Relaxed structures from a DFT study of SiH4 adsorbed on Rh(111) precovered with 9.9 Si per nm²

They can include metastable forms and reference structures, such as a clean host or a free molecule. Learned potentials proposed many of the starting structures, and made any amorphous part.

A slab (H4Rh64Si11), relaxed in rev-vdW-DF2 with the first 32 atoms held:
79
Lattice="10.7803 0 0 -5.3901 9.336 0 0 0 25" pbc="T T F"
Rh 0 1.556 6
Rh 2.695 1.556 6
Rh 5.39 1.556 6
Rh 8.085 1.556 6
Rh -1.347 3.89 6
Rh 1.347 3.89 6
Rh 4.043 3.89 6
Rh 6.738 3.89 6
Rh -2.695 6.224 6
Rh 0 6.224 6
Rh 2.695 6.224 6
Rh 5.39 6.224 6
Rh -4.043 8.558 6
Rh -1.348 8.558 6
Rh 1.348 8.558 6
Rh 4.043 8.558 6
Rh 1.347 0.778 8.2
Rh 4.043 0.778 8.2
Rh 6.738 0.778 8.2
Rh 9.433 0.778 8.2
Rh 0 3.112 8.2
Rh 2.695 3.112 8.2
Rh 5.39 3.112 8.2
Rh 8.085 3.112 8.2
Rh -1.347 5.446 8.2
Rh 1.347 5.446 8.2
Rh 4.043 5.446 8.2
Rh 6.738 5.446 8.2
Rh -2.695 7.78 8.2
Rh 0 7.78 8.2
Rh 2.695 7.78 8.2
Rh 5.39 7.78 8.2
Rh -2.691 4.672 10.35
Rh 2.696 0.005 10.38
Rh 10.774 0.005 10.365
Rh 1.337 2.345 10.363
Rh 4.051 2.339 10.364
Rh 6.743 2.346 10.366
Rh 9.428 2.337 10.361
Rh -0.004 4.671 10.365
Rh 2.684 4.678 10.354
Rh 5.395 4.663 10.373
Rh -1.359 6.997 10.364
Rh 1.343 7.006 10.36
Rh 4.041 7.001 10.368
Rh 6.734 6.998 10.353
Rh -0.002 9.328 10.358
Rh 2.687 9.33 10.367
Rh 0.017 1.556 12.644
Rh 2.673 1.55 12.632
Rh 5.378 1.564 12.623
Rh 8.064 1.566 12.643
Rh -1.385 3.891 12.625
Rh 1.348 3.89 12.642
Rh 4.041 3.884 12.633
Rh 6.728 3.882 12.618
Rh -2.715 6.198 12.621
Rh -0.001 6.239 12.625
Rh 2.668 6.237 12.613
Rh 5.394 6.212 12.643
Rh -4.056 8.57 12.607
Rh 1.32 8.557 12.6
Rh 4.035 8.56 12.627
Rh -1.326 8.572 12.678
Si 9.428 2.324 14.45
Si 5.431 3.173 14.438
Si -4.041 7.043 14.446
Si 2.589 9.278 14.417
Si 1.313 0.73 14.464
Si 4.043 0.818 14.472
Si -0.027 4.681 14.472
Si 2.734 4.674 14.457
Si -1.356 6.98 14.463
Si 4.019 7.006 14.466
H 1.342 6.892 16.605
H 0.192 9.029 16.819
Si 0.957 7.977 17.555
H 2.186 8.579 18.148
H 0.097 7.408 18.632

A slab (H4Rh64Si11), relaxed in rev-vdW-DF2 with the first 32 atoms held:
79
Lattice="10.7803 0 0 -5.3901 9.336 0 0 0 25" pbc="T T F"
Rh 0 1.556 6
Rh 2.695 1.556 6
Rh 5.39 1.556 6
Rh 8.085 1.556 6
Rh -1.347 3.89 6
Rh 1.347 3.89 6
Rh 4.043 3.89 6
Rh 6.738 3.89 6
Rh -2.695 6.224 6
Rh 0 6.224 6
Rh 2.695 6.224 6
Rh 5.39 6.224 6
Rh -4.043 8.558 6
Rh -1.348 8.558 6
Rh 1.348 8.558 6
Rh 4.043 8.558 6
Rh 1.347 0.778 8.2
Rh 4.043 0.778 8.2
Rh 6.738 0.778 8.2
Rh 9.433 0.778 8.2
Rh 0 3.112 8.2
Rh 2.695 3.112 8.2
Rh 5.39 3.112 8.2
Rh 8.085 3.112 8.2
Rh -1.347 5.446 8.2
Rh 1.347 5.446 8.2
Rh 4.043 5.446 8.2
Rh 6.738 5.446 8.2
Rh -2.695 7.78 8.2
Rh 0 7.78 8.2
Rh 2.695 7.78 8.2
Rh 5.39 7.78 8.2
Rh -2.691 4.672 10.35
Rh 2.696 0.005 10.38
Rh 10.774 0.005 10.365
Rh 1.337 2.345 10.363
Rh 4.051 2.339 10.364
Rh 6.743 2.346 10.366
Rh 9.428 2.336 10.361
Rh -0.004 4.671 10.365
Rh 2.684 4.678 10.354
Rh 5.395 4.663 10.373
Rh -1.359 6.997 10.364
Rh 1.343 7.006 10.36
Rh 4.041 7.001 10.368
Rh 6.734 6.998 10.353
Rh -0.002 9.328 10.358
Rh 2.687 9.33 10.367
Rh 0.017 1.556 12.644
Rh 2.673 1.55 12.632
Rh 5.378 1.564 12.623
Rh 8.064 1.566 12.643
Rh -1.385 3.891 12.625
Rh 1.348 3.89 12.642
Rh 4.041 3.884 12.633
Rh 6.728 3.882 12.618
Rh -2.715 6.198 12.621
Rh -0.002 6.239 12.625
Rh 2.668 6.237 12.613
Rh 5.394 6.212 12.643
Rh -4.056 8.57 12.607
Rh 1.32 8.557 12.6
Rh 4.035 8.56 12.627
Rh -1.326 8.572 12.678
Si 9.429 2.324 14.45
Si 5.431 3.173 14.438
Si -4.041 7.043 14.446
Si 2.589 9.278 14.417
Si 1.312 0.729 14.464
Si 4.043 0.818 14.472
Si -0.027 4.681 14.472
Si 2.734 4.674 14.457
Si -1.355 6.979 14.463
Si 4.019 7.006 14.466
H 1.345 6.883 16.608
H 0.186 9.015 16.823
Si 0.958 7.967 17.558
H 2.185 8.576 18.146
H 0.104 7.396 18.639

A slab (H4Rh64Si11), relaxed in rev-vdW-DF2 with the first 32 atoms held:
79
Lattice="10.7803 0 0 -5.3901 9.336 0 0 0 25" pbc="T T F"
Rh 0 1.556 6
Rh 2.695 1.556 6
Rh 5.39 1.556 6
Rh 8.085 1.556 6
Rh -1.347 3.89 6
Rh 1.347 3.89 6
Rh 4.043 3.89 6
Rh 6.738 3.89 6
Rh -2.695 6.224 6
Rh 0 6.224 6
Rh 2.695 6.224 6
Rh 5.39 6.224 6
Rh -4.043 8.558 6
Rh -1.348 8.558 6
Rh 1.348 8.558 6
Rh 4.043 8.558 6
Rh 1.347 0.778 8.2
Rh 4.043 0.778 8.2
Rh 6.738 0.778 8.2
Rh 9.433 0.778 8.2
Rh 0 3.112 8.2
Rh 2.695 3.112 8.2
Rh 5.39 3.112 8.2
Rh 8.085 3.112 8.2
Rh -1.347 5.446 8.2
Rh 1.347 5.446 8.2
Rh 4.043 5.446 8.2
Rh 6.738 5.446 8.2
Rh -2.695 7.78 8.2
Rh 0 7.78 8.2
Rh 2.695 7.78 8.2
Rh 5.39 7.78 8.2
Rh 2.694 0.006 10.377
Rh 10.772 0.004 10.364
Rh 1.338 2.344 10.364
Rh 4.05 2.339 10.365
Rh 6.744 2.346 10.366
Rh 9.427 2.337 10.363
Rh -2.69 4.672 10.351
Rh -0.004 4.67 10.365
Rh 2.684 4.679 10.352
Rh 5.395 4.663 10.374
Rh -1.359 6.995 10.362
Rh 1.343 7.005 10.36
Rh 4.041 7.001 10.37
Rh 6.734 6.997 10.354
Rh -0.001 9.328 10.355
Rh 2.687 9.331 10.369
Rh 2.675 1.549 12.645
Rh 0.018 1.556 12.636
Rh 5.377 1.563 12.62
Rh -1.385 3.892 12.629
Rh 1.348 3.89 12.639
Rh 4.039 3.885 12.63
Rh 6.728 3.882 12.616
Rh -2.714 6.2 12.629
Rh -0.002 6.239 12.626
Rh 2.668 6.237 12.611
Rh -4.057 8.572 12.601
Rh 1.319 8.557 12.598
Rh 4.032 8.561 12.633
Rh 8.064 1.566 12.654
Rh 5.395 6.213 12.651
Rh -1.327 8.573 12.657
Si 5.424 3.168 14.428
Si -4.04 7.06 14.447
Si 2.575 9.271 14.427
Si 1.303 0.728 14.464
Si 4.059 0.791 14.475
Si -1.336 2.321 14.45
Si -0.021 4.683 14.473
Si 2.732 4.674 14.456
Si -1.344 7.004 14.462
Si 4.014 7.005 14.47
H 7.946 4.582 16.27
H 5.844 4.931 17.447
Si 7.172 4.255 17.504
H 6.983 2.778 17.586
H 7.93 4.733 18.697

A slab (H4Rh64Si11), relaxed in rev-vdW-DF2 with the first 32 atoms held:
79
Lattice="10.7803 0 0 -5.3901 9.336 0 0 0 25" pbc="T T F"
Rh 0 1.556 6
Rh 2.695 1.556 6
Rh 5.39 1.556 6
Rh 8.085 1.556 6
Rh -1.347 3.89 6
Rh 1.347 3.89 6
Rh 4.043 3.89 6
Rh 6.738 3.89 6
Rh -2.695 6.224 6
Rh 0 6.224 6
Rh 2.695 6.224 6
Rh 5.39 6.224 6
Rh -4.043 8.558 6
Rh -1.348 8.558 6
Rh 1.348 8.558 6
Rh 4.043 8.558 6
Rh 1.347 0.778 8.2
Rh 4.043 0.778 8.2
Rh 6.738 0.778 8.2
Rh 9.433 0.778 8.2
Rh 0 3.112 8.2
Rh 2.695 3.112 8.2
Rh 5.39 3.112 8.2
Rh 8.085 3.112 8.2
Rh -1.347 5.446 8.2
Rh 1.347 5.446 8.2
Rh 4.043 5.446 8.2
Rh 6.738 5.446 8.2
Rh -2.695 7.78 8.2
Rh 0 7.78 8.2
Rh 2.695 7.78 8.2
Rh 5.39 7.78 8.2
Rh 2.694 0.006 10.377
Rh 10.772 0.005 10.364
Rh 1.338 2.344 10.364
Rh 4.05 2.339 10.365
Rh 6.743 2.346 10.366
Rh 9.427 2.337 10.363
Rh -2.69 4.672 10.351
Rh -0.004 4.67 10.365
Rh 2.684 4.679 10.352
Rh 5.395 4.663 10.374
Rh -1.359 6.995 10.362
Rh 1.343 7.005 10.36
Rh 4.041 7.001 10.37
Rh 6.734 6.997 10.354
Rh -0.001 9.328 10.355
Rh 2.687 9.331 10.369
Rh 2.675 1.549 12.646
Rh 0.018 1.556 12.636
Rh 5.377 1.563 12.62
Rh -1.385 3.892 12.629
Rh 1.348 3.89 12.639
Rh 4.039 3.885 12.631
Rh 6.728 3.882 12.616
Rh -2.714 6.2 12.629
Rh -0.003 6.239 12.626
Rh 2.668 6.237 12.611
Rh -4.057 8.572 12.6
Rh 1.319 8.557 12.598
Rh 4.032 8.561 12.633
Rh 8.064 1.566 12.654
Rh 5.395 6.213 12.652
Rh -1.327 8.573 12.656
Si 5.426 3.166 14.428
Si -4.04 7.062 14.447
Si 2.575 9.272 14.427
Si 1.302 0.727 14.464
Si 4.059 0.791 14.475
Si -1.337 2.321 14.45
Si -0.021 4.684 14.473
Si 2.732 4.674 14.456
Si -1.344 7.004 14.462
Si 4.013 7.006 14.47
H 7.946 4.554 16.269
H 5.82 5.034 17.353
Si 7.131 4.338 17.501
H 6.908 2.876 17.691
H 7.864 4.894 18.675
